Relaxed structures from a DFT study of gaseous Si(NEt2)(OMe)2; name: (diethylamido)dimethoxosilicon

They can include metastable forms and fragments. An ion may have rearranged or come apart. Learned potentials proposed many of the starting structures.

The neutral form of Si(NEt2)(OMe)2 (6 C, 16 H, 1 N, 2 O and 1 Si atoms, doublet), relaxed in ωB97X-D3(BJ):
26
pbc="F F F"
Si -1.203 0.212 -0.51
C 2.337 0.855 0.382
C 1.565 0.309 -0.818
N 0.378 -0.443 -0.413
C 0.583 -1.86 -0.126
C 0.718 -2.734 -1.373
H 1.701 1.55 0.951
H 2.649 0.043 1.058
H 3.243 1.393 0.058
H 1.257 1.145 -1.463
H 2.218 -0.334 -1.434
H 1.48 -1.967 0.51
H -0.266 -2.217 0.478
H -0.203 -2.686 -1.975
H 1.554 -2.405 -2.008
H 0.898 -3.786 -1.097
C -2.03 2.79 -0.486
O -0.975 1.848 -0.383
H -2.825 2.589 0.253
H -2.48 2.784 -1.493
H -1.617 3.792 -0.292
C -1.778 -0.165 2.088
O -2.134 -0.371 0.725
H -1.767 0.91 2.339
H -2.523 -0.67 2.722
H -0.78 -0.58 2.308

The cation of Si(NEt2)(OMe)2 (6 C, 16 H, 1 N, 2 O and 1 Si atoms, charge +1, singlet), relaxed in ωB97X-D3(BJ):
26
pbc="F F F"
Si -0.723 0.712 -0.035
C 2.85 0.696 -0.538
C 1.655 -0.019 -1.152
N 0.577 -0.273 -0.159
C 0.754 -1.464 0.704
C 0.275 -2.746 0.037
H 2.563 1.693 -0.168
H 3.282 0.127 0.299
H 3.638 0.827 -1.295
H 1.235 0.572 -1.978
H 1.942 -0.994 -1.574
H 1.821 -1.524 0.963
H 0.223 -1.298 1.654
H -0.805 -2.705 -0.175
H 0.8 -2.927 -0.913
H 0.463 -3.609 0.693
C -1.767 3.014 -1.157
O -0.784 1.966 -0.979
H -2.617 2.867 -0.477
H -2.102 2.982 -2.202
H -1.272 3.972 -0.95
C -2.421 -0.428 1.931
O -1.92 0.508 0.956
H -3.484 -0.201 2.078
H -2.306 -1.457 1.562
H -1.877 -0.292 2.874

The anion of Si(NEt2)(OMe)2 (6 C, 16 H, 1 N, 2 O and 1 Si atoms, charge -1, singlet), relaxed in ωB97X-D3(BJ):
26
pbc="F F F"
Si -1.159 -0.235 0.878
C 0.377 -0.324 -2.53
C 0.741 0.272 -1.163
N 0.345 -0.552 -0.04
C 1.171 -1.7 0.237
C 2.499 -1.362 0.932
H 0.864 -1.302 -2.689
H -0.712 -0.468 -2.578
H 0.69 0.344 -3.355
H 1.832 0.485 -1.137
H 0.234 1.245 -1.055
H 0.595 -2.374 0.895
H 1.388 -2.281 -0.686
H 3.104 -0.664 0.33
H 2.298 -0.881 1.903
H 3.106 -2.27 1.107
C 0.006 1.892 2.072
O -0.97 1.489 1.163
H 0.014 1.264 2.991
H -0.175 2.94 2.383
H 1.028 1.839 1.639
C -3.487 0.545 -0.25
O -2.227 -0.01 -0.478
H -3.438 1.643 -0.099
H -4.147 0.348 -1.119
H -3.979 0.115 0.65

The neutral form of Si(NEt2)(OMe) (5 C, 13 H, 1 N, 1 O and 1 Si atoms, singlet), relaxed in ωB97X-D3(BJ):
21
pbc="F F F"
Si -0.914 -0.888 1.11
C -1.96 1.565 -1.464
C -1.193 1.505 -0.145
N -0.378 0.3 0.007
C 0.866 0.273 -0.762
C 2.017 0.965 -0.035
H -1.283 1.529 -2.332
H -2.544 2.497 -1.533
H -2.654 0.714 -1.541
H -1.912 1.538 0.693
H -0.554 2.399 -0.033
H 0.696 0.749 -1.743
H 1.131 -0.775 -0.957
H 1.774 2.013 0.202
H 2.236 0.443 0.909
H 2.93 0.961 -0.652
C 0.344 -3.201 1.684
O 0.332 -1.983 0.962
H 0.372 -4.05 0.982
H -0.547 -3.309 2.329
H 1.243 -3.245 2.321

The cation of Si(NEt2)(OMe) (5 C, 13 H, 1 N, 1 O and 1 Si atoms, charge +1, doublet), relaxed in ωB97X-D3(BJ):
21
pbc="F F F"
Si 1.028 0.266 -0.687
C -1.143 1.765 -1.795
C -1.513 1.173 -0.448
N -0.395 0.409 0.133
C -0.623 -0.232 1.453
C -1.482 -1.485 1.355
H -1.982 2.341 -2.211
H -0.289 2.462 -1.711
H -0.9 0.979 -2.533
H -2.379 0.501 -0.548
H -1.784 1.967 0.266
H 0.357 -0.469 1.892
H -1.091 0.529 2.097
H -2.481 -1.27 0.946
H -1.62 -1.915 2.358
H -1 -2.246 0.722
C 3.534 -0.973 -0.279
O 2.169 -0.586 0
H 4.162 -0.584 0.533
H 3.57 -2.069 -0.297
H 3.863 -0.564 -1.244
